Relaxed point defects in Ga2GeTe (I-42d)

Each is one defect in a periodic cell, named by the atoms that it adds and removes. Nearby atoms may have rearranged, and its site needn't be the most stable one. Unless it was free, the lattice is the bulk crystal's, which may come from another functional.

Ga in place of one Te atom (Ga25Ge12Te11, charge +1), relaxed in r2SCAN:
48
Lattice="2.9808 -8.9423 -5.9684 2.9808 8.9423 -5.9684 8.9423 -2.9808 5.9684" pbc="T T T"
Ge 5.927 -2.975 -8.997
Ga 7.376 -1.62 -7.575
Ga 4.475 -4.196 -7.459
Ga 4.634 1.626 -7.515
Te 5.958 -5.943 -5.975
Ge 3.065 -2.867 -5.97
Ge 8.828 -2.897 -5.999
Ga 5.873 -0.101 -5.981
Ge 3.033 2.851 -5.958
Ge 8.843 2.895 -5.983
Te 5.933 5.935 -5.97
Ga 4.198 -7.427 -4.517
Ga 13.627 -4.48 -4.533
Ga 7.695 -4.436 -4.467
Ga 10.187 -1.481 -4.536
Ga 4.215 4.422 -4.497
Ga 4.396 -1.362 -4.445
Ga 7.652 1.433 -4.423
Te 5.966 -8.918 -3.038
Ge 2.97 -5.933 -3.034
Ge 8.954 -5.929 -2.988
Te 11.91 -2.959 -3.02
Ge 2.945 -0.073 -2.969
Ge 8.909 -0.095 -2.997
Te 5.902 2.937 -2.976
Te 11.889 2.937 -2.994
Ge 8.892 5.98 -2.998
Te 5.938 -3.014 -2.944
Ga 10.429 -10.692 -1.514
Ga 7.439 -7.175 -1.509
Ga 4.429 -4.752 -1.497
Ga 10.462 -4.697 -1.496
Ga 1.442 -1.271 -1.467
Ga 7.438 -1.294 -1.461
Ga 4.407 1.193 -1.469
Ga 10.429 1.166 -1.532
Ga 7.382 4.76 -1.536
Te 8.954 -8.914 -0.032
Te 8.89 -3.037 0.031
Ge 5.966 0.005 -0.023
Te 8.902 2.968 -0.04
Ge 11.902 5.967 -0.013
Ga 4.722 -1.492 1.441
Ga 10.724 -7.385 1.451
Ga 7.114 -4.535 1.533
Ga 10.668 -1.547 1.528
Ga 7.169 1.491 1.49
Te 8.947 0.007 2.976
